Relaxed structures from a DFT study of the aqueous cleavage of the Ge-F bond of [GeF4-F]⁻ by water; 3 further explicit waters

They can include metastable forms and fragments. Learned potentials proposed many of the starting structures.

The reactants' complex (5 F, 1 Ge, 8 H and 4 O atoms, charge -1, singlet), relaxed in B3LYP-D4 in a continuum of water:
18
pbc="F F F"
F -2.998 -0.366 -2.15
Ge -1.207 -0.285 -2.104
F 0.597 -0.196 -2.03
F -1.182 -1.513 -0.827
F -1.293 1.439 -1.707
F -1.11 -0.788 -3.79
O 2.108 0.811 0.131
O -0.915 -0.545 1.893
O -0.263 1.992 0.966
O 1.778 -1.124 2.096
H 2.09 0.082 0.795
H 0.636 1.681 0.697
H -0.766 0.393 1.619
H 0.795 -1.013 2.085
H -1.139 -0.994 1.06
H -0.749 2.032 0.125
H 1.684 0.43 -0.661
H 1.932 -2.035 1.803

The products' complex (5 F, 1 Ge, 8 H and 4 O atoms, charge -1, singlet), relaxed in B3LYP-D4 in a continuum of water:
18
pbc="F F F"
F -1.482 -1.758 0.449
Ge 0.17 -1.206 0.95
F 1.809 -0.49 1.382
F 0.754 -2.899 1.256
F -0.353 -1.061 2.685
F -0.693 -0.8 -2.707
O -0.488 0.658 0.719
O 1.709 2.152 0.594
O -2.068 1.068 -1.333
O 0.711 -1.289 -0.854
H 1.587 -0.89 -0.976
H 2.166 1.373 0.966
H 0.255 1.325 0.643
H 1.787 2.841 1.272
H -1.704 0.397 -1.954
H -1.115 0.809 -0.06
H -0.068 -1.014 -1.881
H -2.977 0.785 -1.152

An intermediate (5 F, 1 Ge, 8 H and 4 O atoms, charge -1, singlet), relaxed in B3LYP-D4 in a continuum of water:
18
pbc="F F F"
F -0.447 -1.565 -1.515
Ge -0.89 0.19 -1.404
F -2.537 -0.088 -2.101
F -0.187 0.506 -3.047
F -1.549 -0.087 0.295
F -1.213 1.98 -1.194
O 0.891 0.503 -0.63
O 0.756 2.901 0.501
O -0.589 -1.99 1.965
O 1.84 -1.342 0.932
H 0.948 1.367 -0.125
H -1.036 -1.359 1.359
H 0.561 2.891 1.451
H -0.114 2.971 0.064
H 1.016 -1.703 1.35
H -0.927 -2.863 1.714
H 2.215 -2.076 0.422
H 1.261 -0.235 -0.035

An intermediate (5 F, 1 Ge, 8 H and 4 O atoms, charge -1, singlet), relaxed in B3LYP-D4 in a continuum of water:
18
pbc="F F F"
F -3.106 0.902 0.798
Ge -1.518 0.078 1.181
F -1.626 0.61 2.922
F -2.384 -1.474 1.616
F 0.107 -0.729 1.536
F -0.615 1.665 0.822
O 2.025 -1.771 -0.024
O 1.315 2.128 -0.967
O -1.354 -0.467 -0.615
O 0.818 -0.281 -1.78
H 1.346 -1.51 0.64
H 1.911 -2.726 -0.15
H 2.168 2.237 -0.518
H 0.645 2.051 -0.247
H -2.093 -0.117 -1.135
H -0.152 -0.352 -1.317
H 1.387 -0.905 -1.217
H 1.125 0.662 -1.547

A reactant or product on its own (5 F and 1 Ge atoms, charge -1, singlet), relaxed in B3LYP-D4 in a continuum of water:
6
pbc="F F F"
F 0.035 0.371 -1.675
Ge -0.001 -0.008 0.039
F -0.89 -1.56 0.065
F 0.874 1.377 0.758
F 1.5 -0.96 0.247
F -1.519 0.779 0.566
